Relaxed structures from a DFT study of MoCl adsorbed on Si-terminated tetragonal MoSi2(112) precovered with 7.3 Si per nm²

They can include metastable forms and reference structures, such as a clean host or a free molecule. Learned potentials proposed many of the starting structures, and made any amorphous part.

A slab (ClMo25Si69), relaxed in rev-vdW-DF2 with the first 48 atoms held:
95
Lattice="12.8556 0 0 -3.222 9.6417 0 0 0 25" pbc="T T F"
Si 3.178 3.18 6
Si 9.606 3.18 6
Si -0.039 6.394 6
Si 6.389 6.394 6
Si 3.172 9.608 6
Si 9.6 9.608 6
Si 5.609 2.397 6.673
Si 12.036 2.397 6.673
Si 2.392 5.611 6.673
Si 8.82 5.611 6.673
Si -0.825 8.825 6.673
Si 5.603 8.825 6.673
Mo 1.581 1.583 7.321
Mo 8.009 1.583 7.321
Mo 4.793 4.797 7.321
Mo 11.22 4.797 7.321
Mo 1.576 8.011 7.321
Mo 8.004 8.011 7.321
Si 3.982 0.769 7.968
Si 10.41 0.769 7.968
Si 0.765 3.983 7.968
Si 7.193 3.983 7.968
Si 3.977 7.197 7.968
Si 10.404 7.197 7.968
Si 3.196 3.199 8.641
Si 9.624 3.199 8.641
Si -0.02 6.413 8.641
Si 6.407 6.413 8.641
Si 3.191 9.627 8.641
Si 9.619 9.627 8.641
Mo 5.597 2.385 9.289
Mo 12.024 2.385 9.289
Mo 2.38 5.599 9.289
Mo 8.808 5.599 9.289
Mo -0.836 8.813 9.289
Mo 5.591 8.813 9.289
Si 1.57 1.571 9.937
Si 7.997 1.571 9.937
Si 4.781 4.785 9.937
Si 11.209 4.785 9.937
Si 1.564 7.999 9.937
Si 7.992 7.999 9.937
Si 4 0.787 10.609
Si 10.428 0.787 10.609
Si 0.784 4.001 10.609
Si 7.212 4.001 10.609
Si 3.995 7.215 10.609
Si 10.423 7.215 10.609
Mo 3.181 3.203 11.284
Mo 9.604 3.189 11.267
Mo -0.031 6.404 11.301
Mo 6.405 6.401 11.284
Mo 3.18 9.6 11.297
Mo 9.612 9.624 11.284
Si 2.373 5.596 11.924
Si 8.837 5.598 11.929
Si -0.828 8.826 11.946
Si 5.58 8.816 11.942
Si 5.571 2.362 12.007
Si 12.009 2.379 11.958
Si 1.594 1.589 12.544
Si 4.813 4.786 12.472
Si 11.209 4.811 12.529
Si 8.024 8.037 12.472
Si 7.995 1.578 12.552
Si 1.577 8.013 12.589
Mo 10.399 0.743 13.212
Mo 3.961 0.774 13.24
Mo 0.792 4.019 13.233
Mo 7.251 4.032 13.233
Mo 10.407 7.275 13.217
Mo 4.056 7.177 13.263
Si 12.82 0.054 13.844
Si 9.626 3.155 13.804
Si 6.495 6.41 13.789
Si 3.213 3.15 13.864
Si -0.015 6.436 13.899
Si 3.176 9.551 13.883
Si 8.89 5.545 14.61
Si 2.302 5.659 14.555
Si -0.793 8.698 14.638
Si 5.659 8.665 14.715
Si 0.758 2.123 14.949
Si 6.933 2.149 14.919
Si 4.796 4.826 14.923
Si -1.317 4.351 14.954
Si 8.051 8.059 15.022
Mo 1.622 7.965 15.179
Si 11.233 1.972 15.475
Si 9.033 1.146 15.647
Si 2.776 1.067 15.743
Si 5.137 0.827 15.798
Si 3.929 6.88 15.949
Si 10.6 6.389 15.968
Cl 0.732 7.517 17.354

A slab (ClMo25Si69), relaxed in rev-vdW-DF2 with the first 48 atoms held:
95
Lattice="12.8556 0 0 -3.222 9.6417 0 0 0 25" pbc="T T F"
Si 3.178 3.18 6
Si 9.606 3.18 6
Si -0.039 6.394 6
Si 6.389 6.394 6
Si 3.172 9.608 6
Si 9.6 9.608 6
Si 5.609 2.397 6.673
Si 12.036 2.397 6.673
Si 2.392 5.611 6.673
Si 8.82 5.611 6.673
Si -0.825 8.825 6.673
Si 5.603 8.825 6.673
Mo 1.581 1.583 7.321
Mo 8.009 1.583 7.321
Mo 4.793 4.797 7.321
Mo 11.22 4.797 7.321
Mo 1.576 8.011 7.321
Mo 8.004 8.011 7.321
Si 3.982 0.769 7.968
Si 10.41 0.769 7.968
Si 0.765 3.983 7.968
Si 7.193 3.983 7.968
Si 3.977 7.197 7.968
Si 10.404 7.197 7.968
Si 3.196 3.199 8.641
Si 9.624 3.199 8.641
Si -0.02 6.413 8.641
Si 6.407 6.413 8.641
Si 3.191 9.627 8.641
Si 9.619 9.627 8.641
Mo 5.597 2.385 9.289
Mo 12.024 2.385 9.289
Mo 2.38 5.599 9.289
Mo 8.808 5.599 9.289
Mo -0.836 8.813 9.289
Mo 5.591 8.813 9.289
Si 1.57 1.571 9.937
Si 7.997 1.571 9.937
Si 4.781 4.785 9.937
Si 11.209 4.785 9.937
Si 1.564 7.999 9.937
Si 7.992 7.999 9.937
Si 4 0.787 10.609
Si 10.428 0.787 10.609
Si 0.784 4.001 10.609
Si 7.212 4.001 10.609
Si 3.995 7.215 10.609
Si 10.423 7.215 10.609
Mo 3.178 3.198 11.258
Mo 9.607 3.182 11.271
Mo -0.038 6.397 11.287
Mo 6.418 6.392 11.3
Mo 3.175 9.615 11.297
Mo 9.605 9.623 11.288
Si 12.021 2.386 11.946
Si 2.381 5.601 11.921
Si 8.815 5.585 11.937
Si -0.83 8.812 11.937
Si 5.585 8.815 11.899
Si 5.583 2.366 11.971
Si 1.597 1.584 12.528
Si 4.779 4.802 12.548
Si 11.219 4.824 12.525
Si 8.025 8.02 12.486
Si 7.995 1.551 12.554
Si 1.576 8.012 12.575
Mo 3.964 0.79 13.223
Mo 10.424 0.751 13.226
Mo 0.803 4.023 13.243
Mo 4.031 7.245 13.202
Mo 10.403 7.273 13.245
Mo 7.269 3.996 13.285
Si 0.006 0.058 13.841
Si 9.657 3.145 13.77
Si 3.197 3.187 13.787
Si 0.045 6.436 13.892
Si 6.436 6.386 13.854
Si 3.096 9.577 13.936
Si 2.399 5.685 14.543
Si 5.608 8.772 14.512
Si 8.954 5.477 14.605
Si -0.696 8.699 14.604
Si 7.379 1.959 14.997
Si 0.924 2.074 14.952
Si 5.062 4.32 14.983
Si -1.345 4.381 14.98
Si 8.15 8.046 15.013
Mo 1.622 7.928 15.16
Si 11.382 1.987 15.345
Si 4.99 1.939 15.376
Si 2.855 0.964 15.872
Si 4.197 6.422 15.903
Si 9.328 0.87 15.968
Si 10.57 6.416 16.001
Cl 1.115 7.781 17.428

A slab (Mo24Si69), relaxed in rev-vdW-DF2 with the first 48 atoms held:
93
Lattice="12.8556 0 0 -3.222 9.6417 0 0 0 25" pbc="T T F"
Si 3.178 3.18 6
Si 9.606 3.18 6
Si -0.039 6.394 6
Si 6.389 6.394 6
Si 3.172 9.608 6
Si 9.6 9.608 6
Si 5.609 2.397 6.673
Si 12.036 2.397 6.673
Si 2.392 5.611 6.673
Si 8.82 5.611 6.673
Si -0.825 8.825 6.673
Si 5.603 8.825 6.673
Mo 1.581 1.583 7.321
Mo 8.009 1.583 7.321
Mo 4.793 4.797 7.321
Mo 11.22 4.797 7.321
Mo 1.576 8.011 7.321
Mo 8.004 8.011 7.321
Si 3.982 0.769 7.968
Si 10.41 0.769 7.968
Si 0.765 3.983 7.968
Si 7.193 3.983 7.968
Si 3.977 7.197 7.968
Si 10.404 7.197 7.968
Si 3.196 3.199 8.641
Si 9.624 3.199 8.641
Si -0.02 6.413 8.641
Si 6.407 6.413 8.641
Si 3.191 9.627 8.641
Si 9.619 9.627 8.641
Mo 5.597 2.385 9.289
Mo 12.024 2.385 9.289
Mo 2.38 5.599 9.289
Mo 8.808 5.599 9.289
Mo -0.836 8.813 9.289
Mo 5.591 8.813 9.289
Si 1.57 1.571 9.937
Si 7.997 1.571 9.937
Si 4.781 4.785 9.937
Si 11.209 4.785 9.937
Si 1.564 7.999 9.937
Si 7.992 7.999 9.937
Si 4 0.787 10.609
Si 10.428 0.787 10.609
Si 0.784 4.001 10.609
Si 7.212 4.001 10.609
Si 3.995 7.215 10.609
Si 10.423 7.215 10.609
Mo 3.184 3.194 11.277
Mo 9.597 3.193 11.258
Mo -0.026 6.399 11.325
Mo 6.389 6.406 11.275
Mo 3.188 9.605 11.291
Mo 9.618 9.619 11.268
Si 2.367 5.577 11.931
Si 8.833 5.607 11.949
Si -0.818 8.839 11.925
Si 5.596 2.371 11.991
Si 12.01 2.371 11.979
Si 5.573 8.827 11.974
Si 4.791 4.798 12.441
Si 11.207 4.795 12.538
Si 8.022 8.05 12.492
Si 1.592 1.574 12.564
Si 7.989 1.552 12.634
Si 1.581 8.019 12.639
Mo 3.99 0.792 13.175
Mo 10.435 0.792 13.19
Mo 4.013 7.152 13.23
Mo -2.427 7.269 13.167
Mo 0.827 3.996 13.276
Mo 7.23 4.093 13.265
Si 9.61 3.22 13.791
Si 6.448 6.505 13.757
Si 9.611 9.639 13.849
Si 3.251 3.159 13.858
Si -0.086 6.383 13.925
Si 3.154 9.503 13.905
Si 2.214 5.813 14.519
Si -0.73 8.63 14.553
Si 8.822 5.791 14.658
Si 5.043 4.6 14.836
Si 6.945 2.204 14.944
Si 0.839 1.99 14.996
Si -1.307 4.23 14.955
Si 7.856 8.107 15.022
Si 5.302 8.325 15.135
Si 9.005 1.009 15.379
Si 11.288 1.871 15.542
Si 2.968 0.961 15.635
Si 5.325 0.693 15.857
Si -2.094 6.353 15.885
Si 3.941 6.412 16.01
